Relaxed surfaces of NbTiC2 (R-3m)

Miller indices refer to the conventional cell with roughly a = 3.1 Å, c = 15.2 Å. A slab's termination, or an adsorbate's site, needn't be the most stable one. Unless it was free, the lattice is the bulk crystal's, which may come from another functional.

A (10-14) slab (8 C, 4 Nb and 4 Ti atoms), relaxed in r2SCAN:
16
Lattice="3.1197 0 0 0 6.2287 0 0 0 21.4248" pbc="T T F"
C 0 3.122 7.372
C 0 6.205 7.394
Nb 1.56 1.538 7.518
Ti 1.56 4.671 7.517
C 1.56 1.52 9.58
Nb 0 3.126 9.647
C 1.56 4.699 9.562
Ti 0 6.206 9.648
C 0 0.021 11.845
Ti 1.56 1.564 11.777
Nb 1.56 4.644 11.778
C 0 3.07 11.863
Nb 0 0.004 13.907
Ti 0 3.099 13.907
C 1.56 1.565 14.031
C 1.56 4.648 14.053

A (10-14) slab with H added as an adsorbate (16 C, 1 H, 8 Nb and 8 Ti atoms), relaxed in r2SCAN with the first 16 atoms held:
33
Lattice="-6.2394 0 0 -3.1197 -6.2287 0 0 0 21.4248" pbc="T T F"
C -6.239 -3.107 6.122
C -3.12 -3.107 6.122
C -6.239 -0.023 6.144
C -3.12 -0.023 6.144
Nb -7.799 -4.691 6.268
Nb -4.68 -4.691 6.268
Ti -4.68 -1.558 6.267
Ti -1.56 -1.558 6.267
C -7.799 -4.709 8.33
C -4.68 -4.709 8.33
C -4.68 -1.529 8.312
C -1.56 -1.529 8.312
Nb -6.239 -3.103 8.397
Nb -3.12 -3.103 8.397
Ti -6.239 -0.023 8.398
Ti -3.12 -0.023 8.398
Ti -7.799 -4.664 10.507
Ti -4.68 -4.672 10.503
Nb -4.68 -1.579 10.52
Nb -1.56 -1.594 10.522
C -6.241 -6.205 10.584
C -3.118 -6.205 10.584
C -6.24 -3.157 10.604
C -3.119 -3.157 10.604
Nb -9.336 -6.196 12.634
Nb -6.263 -6.196 12.634
Ti -6.2 -3.147 12.63
Ti -3.159 -3.147 12.629
C -7.799 -4.671 12.788
C -4.679 -4.637 12.761
C -4.68 -1.571 12.793
C -1.56 -1.554 12.903
H -1.561 -2.136 13.868

A (10-14) slab (16 C, 8 Nb and 8 Ti atoms), relaxed in HSE06+D4 with the first 16 atoms held:
32
Lattice="-6.2394 0 0 -3.1197 -6.2287 0 0 0 21.4248" pbc="T T F"
C -6.239 -3.107 6.122
C -3.12 -3.107 6.122
C -6.239 -0.023 6.144
C -3.12 -0.023 6.144
Nb -7.799 -4.691 6.268
Nb -4.68 -4.691 6.268
Ti -4.68 -1.558 6.267
Ti -1.56 -1.558 6.267
C -7.799 -4.709 8.33
C -4.68 -4.709 8.33
C -4.68 -1.529 8.312
C -1.56 -1.529 8.312
Nb -6.239 -3.103 8.397
Nb -3.12 -3.103 8.397
Ti -6.239 -0.023 8.398
Ti -3.12 -0.023 8.398
Ti -7.799 -4.667 10.496
Ti -4.68 -4.667 10.496
Nb -4.68 -1.589 10.497
Nb -1.56 -1.589 10.497
C -6.239 -6.209 10.555
C -3.12 -6.209 10.555
C -6.239 -3.163 10.581
C -3.12 -3.163 10.581
Ti -6.239 -3.133 12.6
Ti -3.12 -3.133 12.6
Nb -6.239 -0.005 12.596
Nb -3.12 -0.005 12.596
C -7.799 -4.67 12.71
C -4.68 -4.67 12.71
C -4.68 -1.584 12.747
C -1.56 -1.584 12.747

A (10-14) slab with H added as an adsorbate (16 C, 1 H, 8 Nb and 8 Ti atoms), relaxed in HSE06+D4 with the first 16 atoms held:
33
Lattice="-6.2394 0 0 -3.1197 -6.2287 0 0 0 21.4248" pbc="T T F"
C -6.239 -3.107 6.122
C -3.12 -3.107 6.122
C -6.239 -0.023 6.144
C -3.12 -0.023 6.144
Nb -7.799 -4.691 6.268
Nb -4.68 -4.691 6.268
Ti -4.68 -1.558 6.267
Ti -1.56 -1.558 6.267
C -7.799 -4.709 8.33
C -4.68 -4.709 8.33
C -4.68 -1.529 8.312
C -1.56 -1.529 8.312
Nb -6.239 -3.103 8.397
Nb -3.12 -3.103 8.397
Ti -6.239 -0.023 8.398
Ti -3.12 -0.023 8.398
C -6.241 -6.205 10.542
C -3.118 -6.205 10.542
Ti -7.799 -4.666 10.479
Ti -4.68 -4.675 10.474
Nb -4.68 -1.577 10.491
Nb -1.56 -1.591 10.5
C -6.24 -3.157 10.568
C -3.12 -3.157 10.568
Nb -9.332 -6.196 12.574
Nb -6.267 -6.196 12.574
Ti -6.196 -3.152 12.57
Ti -3.164 -3.152 12.57
C -7.799 -4.67 12.719
C -4.679 -4.639 12.69
C -4.68 -1.571 12.738
C -1.56 -1.554 12.825
H -1.561 -2.137 13.789
